Relaxed structures from a DFT study of Mo(C6H6)(NH2) adsorbed on Mo/N-terminated β-Mo2N(001)

They can include metastable forms and reference structures, such as a clean host or a free molecule. Learned potentials proposed many of the starting structures, and made any amorphous part.

A slab (C6H8Mo73N37), relaxed in rev-vdW-DF2 with the first 72 atoms held:
124
Lattice="12.0037 0 0 -3.0009 9.0027 0 0 0 27.5" pbc="T T F"
Mo 1.511 1.5 6
Mo 7.512 1.5 6
Mo -1.49 4.501 6
Mo 4.511 4.501 6
Mo 1.51 7.502 6
Mo 7.512 7.502 6
N 0.01 0 6.094
N 6.012 0 6.094
N 3.011 3.001 6.094
N 9.013 3.001 6.094
N 0.01 6.002 6.094
N 6.012 6.002 6.094
Mo 4.511 1.5 6.189
Mo 10.513 1.5 6.189
Mo 1.511 4.501 6.189
Mo 7.512 4.501 6.189
Mo -1.49 7.502 6.189
Mo 4.511 7.502 6.189
Mo 3.011 0 7.997
Mo 9.013 0 7.997
Mo 0.01 3.001 7.997
Mo 6.012 3.001 7.997
Mo 3.011 6.002 7.997
Mo 9.013 6.002 7.997
N 1.511 1.5 8.091
N 7.512 1.5 8.091
N -1.49 4.501 8.091
N 4.511 4.501 8.091
N 1.51 7.502 8.091
N 7.512 7.502 8.091
Mo 0.01 0 8.185
Mo 6.012 0 8.185
Mo 3.011 3.001 8.185
Mo 9.013 3.001 8.185
Mo 0.01 6.002 8.185
Mo 6.012 6.002 8.185
Mo 4.511 1.5 9.993
Mo 10.513 1.5 9.993
Mo 1.511 4.501 9.993
Mo 7.512 4.501 9.993
Mo -1.49 7.502 9.993
Mo 4.511 7.502 9.993
N 3.011 0 10.088
N 9.013 0 10.088
N 0.01 3.001 10.088
N 6.012 3.001 10.088
N 3.011 6.002 10.088
N 9.013 6.002 10.088
Mo 1.511 1.5 10.182
Mo 7.512 1.5 10.182
Mo -1.49 4.501 10.182
Mo 4.511 4.501 10.182
Mo 1.51 7.502 10.182
Mo 7.512 7.502 10.182
Mo 0.01 0 11.99
Mo 6.012 0 11.99
Mo 3.011 3.001 11.99
Mo 9.013 3.001 11.99
Mo 0.01 6.002 11.99
Mo 6.012 6.002 11.99
N 4.511 1.5 12.084
N 10.513 1.5 12.084
N 1.511 4.501 12.084
N 7.512 4.501 12.084
N -1.49 7.502 12.084
N 4.511 7.502 12.084
Mo 3.011 0 12.178
Mo 9.013 0 12.178
Mo 0.01 3.001 12.178
Mo 6.012 3.001 12.178
Mo 3.011 6.002 12.178
Mo 9.013 6.002 12.178
N 6.003 0.009 14.049
N -2.985 8.986 14.048
Mo 1.516 1.495 14.149
N 3.012 3.001 14.051
N 9.017 2.994 14.058
Mo -1.484 4.474 14.148
N 0.005 5.997 14.05
N 6.006 6.002 14.058
Mo 1.505 7.508 14.147
Mo 7.491 7.501 14.147
Mo 4.472 1.465 14.244
Mo 7.511 1.52 14.151
Mo 4.524 4.506 14.152
Mo -1.442 7.543 14.247
Mo 10.514 1.489 14.256
Mo 1.502 4.494 14.255
Mo 7.481 4.469 14.259
Mo 4.51 7.507 14.255
Mo 0.011 0.058 16.044
Mo 0.017 2.993 15.99
Mo 2.983 3 16.044
Mo 0.065 6.007 16.047
Mo 3.001 6.004 15.979
Mo 9.006 5.988 16.048
Mo 0.012 8.999 15.984
Mo 3.029 8.961 16.04
Mo 6.007 8.997 15.984
Mo 6.027 3.026 16.056
Mo 8.973 3.04 16.105
Mo 6.054 5.969 16.106
N 1.531 1.496 16.34
N 7.513 1.477 16.275
N -1.412 4.489 16.269
N 4.471 4.522 16.272
N 1.514 7.518 16.338
N 7.516 7.571 16.273
Mo 7.626 4.617 18.015
N 9.124 6.108 18.149
H 5.38 2.357 18.176
H 10.03 5.838 18.545
H 8.857 7.018 18.537
H 7.75 1.645 18.744
C 6.083 3.064 18.667
H 4.647 4.715 18.742
C 7.394 2.627 19.053
C 5.631 4.37 19.054
C 8.185 3.438 19.926
C 6.433 5.172 19.924
H 9.183 3.107 20.215
H 6.09 6.165 20.213
C 7.684 4.684 20.367
H 8.325 5.333 20.967

A slab (C6H8Mo73N37), relaxed in rev-vdW-DF2 with the first 72 atoms held:
124
Lattice="12.0037 0 0 -3.0009 9.0027 0 0 0 27.5" pbc="T T F"
Mo 1.511 1.5 6
Mo 7.512 1.5 6
Mo -1.49 4.501 6
Mo 4.511 4.501 6
Mo 1.51 7.502 6
Mo 7.512 7.502 6
N 0.01 0 6.094
N 6.012 0 6.094
N 3.011 3.001 6.094
N 9.013 3.001 6.094
N 0.01 6.002 6.094
N 6.012 6.002 6.094
Mo 4.511 1.5 6.189
Mo 10.513 1.5 6.189
Mo 1.511 4.501 6.189
Mo 7.512 4.501 6.189
Mo -1.49 7.502 6.189
Mo 4.511 7.502 6.189
Mo 3.011 0 7.997
Mo 9.013 0 7.997
Mo 0.01 3.001 7.997
Mo 6.012 3.001 7.997
Mo 3.011 6.002 7.997
Mo 9.013 6.002 7.997
N 1.511 1.5 8.091
N 7.512 1.5 8.091
N -1.49 4.501 8.091
N 4.511 4.501 8.091
N 1.51 7.502 8.091
N 7.512 7.502 8.091
Mo 0.01 0 8.185
Mo 6.012 0 8.185
Mo 3.011 3.001 8.185
Mo 9.013 3.001 8.185
Mo 0.01 6.002 8.185
Mo 6.012 6.002 8.185
Mo 4.511 1.5 9.993
Mo 10.513 1.5 9.993
Mo 1.511 4.501 9.993
Mo 7.512 4.501 9.993
Mo -1.49 7.502 9.993
Mo 4.511 7.502 9.993
N 3.011 0 10.088
N 9.013 0 10.088
N 0.01 3.001 10.088
N 6.012 3.001 10.088
N 3.011 6.002 10.088
N 9.013 6.002 10.088
Mo 1.511 1.5 10.182
Mo 7.512 1.5 10.182
Mo -1.49 4.501 10.182
Mo 4.511 4.501 10.182
Mo 1.51 7.502 10.182
Mo 7.512 7.502 10.182
Mo 0.01 0 11.99
Mo 6.012 0 11.99
Mo 3.011 3.001 11.99
Mo 9.013 3.001 11.99
Mo 0.01 6.002 11.99
Mo 6.012 6.002 11.99
N 4.511 1.5 12.084
N 10.513 1.5 12.084
N 1.511 4.501 12.084
N 7.512 4.501 12.084
N -1.49 7.502 12.084
N 4.511 7.502 12.084
Mo 3.011 0 12.178
Mo 9.013 0 12.178
Mo 0.01 3.001 12.178
Mo 6.012 3.001 12.178
Mo 3.011 6.002 12.178
Mo 9.013 6.002 12.178
N 6.021 5.988 14.05
N 3.016 8.997 14.026
Mo 7.504 1.477 14.14
N 2.999 3.01 14.052
N 9.025 2.987 14.056
Mo 4.507 4.527 14.147
N 0.008 6.004 14.057
Mo 1.528 7.517 14.145
N -2.99 8.998 14.056
Mo 1.498 1.511 14.157
Mo 4.505 1.514 14.249
Mo -1.487 4.498 14.163
Mo 7.518 4.484 14.246
Mo 4.509 7.503 14.25
Mo 7.498 7.494 14.15
Mo 10.537 1.515 14.251
Mo 1.491 4.489 14.252
Mo -1.487 7.502 14.263
Mo 2.989 -0.001 15.97
Mo 0.007 3.003 15.986
Mo 3.009 2.969 16.046
Mo 6.01 3.007 15.96
Mo 9.023 6.003 15.971
Mo 0.036 0.017 16.053
Mo 9.033 3.026 16.051
Mo -0.003 5.974 16.055
Mo 5.992 6.027 16.1
Mo 3.061 6.058 16.066
Mo 5.964 8.948 16.065
Mo 3.056 8.955 16.139
N 1.499 1.518 16.344
N 7.512 1.557 16.26
N 4.502 4.474 16.268
N 1.442 7.517 16.262
N 7.558 7.5 16.266
N -1.482 4.496 16.351
Mo 4.441 7.588 18.07
N 5.933 0.093 18.238
H 6.667 5.339 18.174
H 6.218 0.989 18.646
C 5.978 6.039 18.701
H 7.416 7.691 18.747
H 2.038 8.82 18.655
H 4.304 4.627 18.771
C 4.671 5.6 19.094
C 6.439 7.343 19.079
C 3.891 6.411 19.979
C 5.647 8.144 19.961
H 8.995 0.133 20.249
H 2.896 6.082 20.278
C 4.405 7.65 20.425
H 3.773 8.297 21.036
